Relaxed crystal structures

Ba2CrUO6 (Fm-3m), relaxed in r2SCAN+U:
{"group": "Fm-3m", "cell": {"a": 8.32}, "sites": [["Ba", "8c", 0.25, 0.25, 0.25], ["Cr", "4a", 0, 0, 0], ["U", "4b", 0.5, 0.5, 0.5], ["O", "24e", 0.2421, 0, 0]]}

Ba2CrNpO6 (Fm-3m), relaxed in r2SCAN+U:
{"group": "Fm-3m", "cell": {"a": 8.297}, "sites": [["Ba", "8c", 0.25, 0.25, 0.25], ["Cr", "4a", 0, 0, 0], ["Np", "4b", 0.5, 0.5, 0.5], ["O", "24e", 0.243, 0, 0]]}

Ba2YCrO6 (Fm-3m), relaxed in r2SCAN+U:
{"group": "Fm-3m", "cell": {"a": 8.223}, "sites": [["Ba", "8c", 0.25, 0.25, 0.25], ["Cr", "4a", 0, 0, 0], ["Y", "4b", 0.5, 0.5, 0.5], ["O", "24e", 0.2287, 0, 0]]}

Ba2CrNpO6 (Fm-3m), relaxed in PBEsol:
{"group": "Fm-3m", "cell": {"a": 8.205}, "sites": [["Ba", "8c", 0.25, 0.25, 0.25], ["Cr", "4a", 0, 0, 0], ["Np", "4b", 0.5, 0.5, 0.5], ["O", "24e", 0.241, 0, 0]]}

Li2CrO4 (Fd-3m), relaxed in r2SCAN+U:
{"group": "Fd-3m", "origin": 2, "cell": {"a": 8.153}, "sites": [["Cr", "8a", 0.125, 0.125, 0.125], ["Li", "16d", 0.5, 0.5, 0.5], ["O", "32e", 0.2417, 0.2417, 0.2417]]}

Ba2CrAmO6 (Fm-3m), relaxed in r2SCAN+U:
{"group": "Fm-3m", "cell": {"a": 8.27}, "sites": [["Ba", "8c", 0.25, 0.25, 0.25], ["Cr", "4a", 0, 0, 0], ["Am", "4b", 0.5, 0.5, 0.5], ["O", "24e", 0.2435, 0, 0]]}

Ba2CrPuO6 (Fm-3m), relaxed in r2SCAN+U:
{"group": "Fm-3m", "cell": {"a": 8.288}, "sites": [["Ba", "8c", 0.25, 0.25, 0.25], ["Cr", "4a", 0, 0, 0], ["Pu", "4b", 0.5, 0.5, 0.5], ["O", "24e", 0.2429, 0, 0]]}
